Relaxed point defects in Mn2ZnWO6 (R3)

Each is one defect in a periodic cell, named by the atoms that it adds and removes. Nearby atoms may have rearranged, and its site needn't be the most stable one. Unless it was free, the lattice is the bulk crystal's, which may come from another functional.

One O vacancy (Mn16O47W8Zn8), relaxed in r2SCAN:
79
Lattice="5.2573 9.1059 0 0 -18.2119 0 0 6.0706 -9.2948" pbc="T T T"
Mn 0.061 -12.093 -9.197
Mn 2.614 1.542 -9.247
Mn 5.221 6.124 -9.213
Mn 2.647 10.557 -9.207
Zn 2.647 -1.514 -8.451
Zn 5.25 3.023 -8.449
Zn 0.016 3.08 -8.409
Zn 2.893 7.222 -7.803
O 0.611 -4.341 -7.666
O 1.12 1.616 -7.661
O 0.882 -10.887 -7.571
O 1.119 -7.502 -7.638
O 3.475 -6.349 -7.643
O 3.763 -2.948 -7.627
O 0.817 -1.751 -7.644
O 3.311 0.175 -7.647
O 3.446 2.815 -7.639
O 0.741 4.734 -7.598
O 3.29 9.219 -7.589
Mn 0.009 -9.112 -7.023
Mn 2.623 -4.576 -7.046
Mn 0.002 0.043 -6.991
Mn 2.664 4.589 -6.922
W 2.622 -7.604 -6.284
W 0.04 -3.011 -6.286
W 5.244 -3.024 -6.258
W 2.63 1.533 -6.31
O 4.266 4.769 -5.502
O 1.678 -8.911 -5.367
O 1.931 -6.089 -5.442
O 4.28 -4.375 -5.412
O 1.656 -3.164 -5.425
O 4.569 -1.542 -5.372
O 1.667 0.206 -5.423
O 4.249 1.375 -5.42
O 1.942 3.012 -5.421
O 4.524 7.53 -5.431
O 4.239 10.481 -5.373
O 1.59 5.92 -5.327
Mn 0.003 -15.163 -4.597
Mn 2.623 -1.465 -4.59
Mn 5.238 3.048 -4.619
Mn 2.61 -10.616 -4.53
Zn 2.636 -4.544 -3.797
Zn 5.248 0.025 -3.755
Zn 0.007 0.045 -3.703
Zn 2.59 4.563 -3.682
O 0.767 -13.865 -3.026
O 3.462 -9.353 -2.961
O 0.703 -7.387 -3.046
O 3.73 -5.976 -2.993
O 0.819 -4.778 -3.041
O 3.304 -2.852 -2.999
O 1.104 -1.438 -3.039
O 3.443 -0.229 -2.993
O 0.689 1.727 -2.984
O 3.744 3.13 -3.019
O 1.115 -10.504 -2.94
O 3.302 6.253 -2.949
Mn 2.622 -7.582 -2.358
Mn 0.002 -3.02 -2.333
Mn 5.245 -3.002 -2.342
Mn 2.628 1.544 -2.22
W 0.019 -6.048 -1.683
W 5.229 -6.038 -1.651
W 2.625 -1.511 -1.665
W 2.63 -10.609 -1.595
O 1.642 -6.194 -0.786
O 4.557 -4.54 -0.754
O 1.665 -2.841 -0.774
O 1.898 -0.048 -0.818
O 4.38 1.69 -0.831
O 1.608 2.983 -0.837
O 4.572 4.513 -0.77
O 1.695 -11.937 -0.705
O 1.947 -9.117 -0.711
O 4.323 -7.372 -0.721
O 4.224 -1.618 -0.72
O 4.253 7.471 -0.706
